Relaxed surfaces of TaVN (P4/nmm)

Miller indices refer to the conventional cell with roughly a = 3.0 Å, c = 7.7 Å. A slab's termination, or an adsorbate's site, needn't be the most stable one. Unless it was free, the lattice is the bulk crystal's, which may come from another functional.

A (001) slab (4 N, 4 Ta and 4 V atoms), relaxed in RPBE:
12
Lattice="3.0836 0 0 0 3.0836 0 0 0 27.8968" pbc="T T F"
N 0.771 0.771 7.428
Ta 2.313 2.313 7.791
V 0.771 0.771 9.577
V 2.313 2.313 10.824
Ta 0.771 0.771 12.638
N 2.313 2.313 12.94
N 0.771 0.771 14.957
Ta 2.313 2.313 15.258
V 0.771 0.771 17.073
V 2.313 2.313 18.32
Ta 0.771 0.771 20.105
N 2.313 2.313 20.469

A (001) slab with O added as an adsorbate (16 N, 1 O, 16 Ta and 16 V atoms), relaxed in RPBE with the first 24 atoms held:
49
Lattice="6.1672 0 0 0 6.1672 0 0 0 27.8968" pbc="T T F"
N 0.771 0.771 6.178
N 3.855 0.771 6.178
N 0.771 3.855 6.178
N 3.855 3.855 6.178
Ta 2.313 2.313 6.541
Ta 5.396 2.313 6.541
Ta 2.313 5.396 6.541
Ta 5.396 5.396 6.541
V 0.771 0.771 8.327
V 3.855 0.771 8.327
V 0.771 3.855 8.327
V 3.855 3.855 8.327
V 2.313 2.313 9.574
V 5.396 2.313 9.574
V 2.313 5.396 9.574
V 5.396 5.396 9.574
Ta 0.771 0.771 11.388
Ta 3.855 0.771 11.388
Ta 0.771 3.855 11.388
Ta 3.855 3.855 11.388
N 2.313 2.313 11.69
N 5.396 2.313 11.69
N 2.313 5.396 11.69
N 5.396 5.396 11.69
N 0.771 0.771 13.692
N 3.855 0.771 13.713
N 0.771 3.855 13.713
N 3.855 3.855 13.717
Ta 2.315 2.315 14.007
Ta 5.394 2.315 14.007
Ta 2.315 5.394 14.007
Ta 5.394 5.394 14.007
V 0.771 0.771 15.802
V 3.855 0.771 15.833
V 0.771 3.855 15.833
V 3.855 3.855 15.837
V 2.302 2.302 17.056
V 5.407 2.302 17.056
V 2.302 5.407 17.056
V 5.407 5.407 17.056
Ta 3.855 0.771 18.847
Ta 0.771 3.855 18.847
Ta 3.855 3.855 18.837
N 2.321 2.321 19.15
N 5.388 2.321 19.15
N 2.321 5.388 19.15
N 5.388 5.388 19.15
Ta 0.771 0.771 19.525
O 0.771 0.771 21.277

A (001) slab (16 N, 16 Ta and 16 V atoms), relaxed in RPBE with the first 24 atoms held:
48
Lattice="6.1672 0 0 0 6.1672 0 0 0 27.8968" pbc="T T F"
N 0.771 0.771 6.178
N 3.855 0.771 6.178
N 0.771 3.855 6.178
N 3.855 3.855 6.178
Ta 2.313 2.313 6.541
Ta 5.396 2.313 6.541
Ta 2.313 5.396 6.541
Ta 5.396 5.396 6.541
V 0.771 0.771 8.327
V 3.855 0.771 8.327
V 0.771 3.855 8.327
V 3.855 3.855 8.327
V 2.313 2.313 9.574
V 5.396 2.313 9.574
V 2.313 5.396 9.574
V 5.396 5.396 9.574
Ta 0.771 0.771 11.388
Ta 3.855 0.771 11.388
Ta 0.771 3.855 11.388
Ta 3.855 3.855 11.388
N 2.313 2.313 11.69
N 5.396 2.313 11.69
N 2.313 5.396 11.69
N 5.396 5.396 11.69
N 0.771 0.771 13.707
N 3.855 0.771 13.707
N 0.771 3.855 13.707
N 3.855 3.855 13.707
Ta 2.313 2.313 14.013
Ta 5.396 2.313 14.013
Ta 2.313 5.396 14.013
Ta 5.396 5.396 14.013
V 0.771 0.771 15.823
V 3.855 0.771 15.824
V 0.771 3.855 15.824
V 3.855 3.855 15.823
V 2.313 2.313 17.071
V 5.396 2.313 17.071
V 2.313 5.396 17.071
V 5.396 5.396 17.071
Ta 0.771 0.771 18.854
Ta 3.855 0.771 18.854
Ta 0.771 3.855 18.854
Ta 3.855 3.855 18.855
N 2.313 2.313 19.222
N 5.396 2.313 19.222
N 2.313 5.396 19.222
N 5.396 5.396 19.222
